Relaxed crystal structures

Yb2PdGe6 (Amm2), relaxed in r2SCAN:
{"group": "Amm2", "cell": {"a": 4.115, "b": 3.961, "c": 22.153}, "sites": [["Yb", "2a", 0, 0, 0], ["Yb", "2a", 0, 0, 0.3382], ["Pd", "2b", 0.5, 0, 0.5586], ["Ge", "2a", 0, 0, 0.6228], ["Ge", "2a", 0, 0, 0.7347], ["Ge", "2b", 0.5, 0, 0.1258], ["Ge", "2b", 0.5, 0, 0.2377], ["Ge", "2b", 0.5, 0, 0.4481], ["Ge", "2b", 0.5, 0, 0.8802]]}

LaPtGe (Amm2), relaxed in r2SCAN:
{"group": "Amm2", "cell": {"a": 4.347, "b": 4.271, "c": 22.404}, "sites": [["La", "2a", 0, 0, 0], ["La", "2a", 0, 0, 0.3316], ["La", "2b", 0.5, 0, 0.1656], ["Pt", "2b", 0.5, 0, 0.5557], ["Ge", "2b", 0.5, 0, 0.4444], ["Pt", "2a", 0, 0, 0.7241], ["Ge", "2a", 0, 0, 0.6113], ["Pt", "2b", 0.5, 0, 0.8892], ["Ge", "2b", 0.5, 0, 0.7782]]}

YPtGe (Amm2), relaxed in r2SCAN:
{"group": "Amm2", "cell": {"a": 4.153, "b": 4.037, "c": 22.38}, "sites": [["Y", "2a", 0, 0, 0], ["Y", "2a", 0, 0, 0.3331], ["Y", "2b", 0.5, 0, 0.1672], ["Pt", "2b", 0.5, 0, 0.5547], ["Ge", "2b", 0.5, 0, 0.4458], ["Pt", "2a", 0, 0, 0.7215], ["Ge", "2a", 0, 0, 0.6119], ["Pt", "2b", 0.5, 0, 0.8871], ["Ge", "2b", 0.5, 0, 0.7783]]}

ThPtGe (Amm2), relaxed in r2SCAN:
{"group": "Amm2", "cell": {"a": 4.259, "b": 4.08, "c": 22.873}, "sites": [["Th", "2a", 0, 0, 0], ["Th", "2a", 0, 0, 0.3296], ["Th", "2b", 0.5, 0, 0.1637], ["Pt", "2b", 0.5, 0, 0.5517], ["Ge", "2b", 0.5, 0, 0.4426], ["Pt", "2a", 0, 0, 0.72], ["Ge", "2a", 0, 0, 0.6101], ["Pt", "2b", 0.5, 0, 0.8834], ["Ge", "2b", 0.5, 0, 0.7749]]}

La2ThPt3Ge3 (Amm2), relaxed in r2SCAN:
{"group": "Amm2", "cell": {"a": 4.347, "b": 4.165, "c": 22.568}, "sites": [["La", "2a", 0, 0, 0], ["La", "2a", 0, 0, 0.3311], ["Th", "2b", 0.5, 0, 0.1641], ["Pt", "2b", 0.5, 0, 0.5566], ["Ge", "2b", 0.5, 0, 0.4453], ["Pt", "2a", 0, 0, 0.7221], ["Ge", "2a", 0, 0, 0.6116], ["Pt", "2b", 0.5, 0, 0.8866], ["Ge", "2b", 0.5, 0, 0.7754]]}

ThIrGe (Amm2), relaxed in r2SCAN:
{"group": "Amm2", "cell": {"a": 4.124, "b": 4.025, "c": 23.523}, "sites": [["Th", "2a", 0, 0, 0], ["Th", "2a", 0, 0, 0.3327], ["Th", "2b", 0.5, 0, 0.1676], ["Ir", "2b", 0.5, 0, 0.5446], ["Ge", "2b", 0.5, 0, 0.4395], ["Ir", "2a", 0, 0, 0.7117], ["Ge", "2a", 0, 0, 0.6057], ["Ir", "2b", 0.5, 0, 0.8776], ["Ge", "2b", 0.5, 0, 0.7727]]}

CePtGe (Amm2), relaxed in r2SCAN:
{"group": "Amm2", "cell": {"a": 4.3, "b": 4.13, "c": 22.524}, "sites": [["Ce", "2a", 0, 0, 0], ["Ce", "2a", 0, 0, 0.3314], ["Ce", "2b", 0.5, 0, 0.1659], ["Pt", "2b", 0.5, 0, 0.5554], ["Ge", "2b", 0.5, 0, 0.4452], ["Pt", "2a", 0, 0, 0.7225], ["Ge", "2a", 0, 0, 0.6112], ["Pt", "2b", 0.5, 0, 0.8871], ["Ge", "2b", 0.5, 0, 0.7772]]}
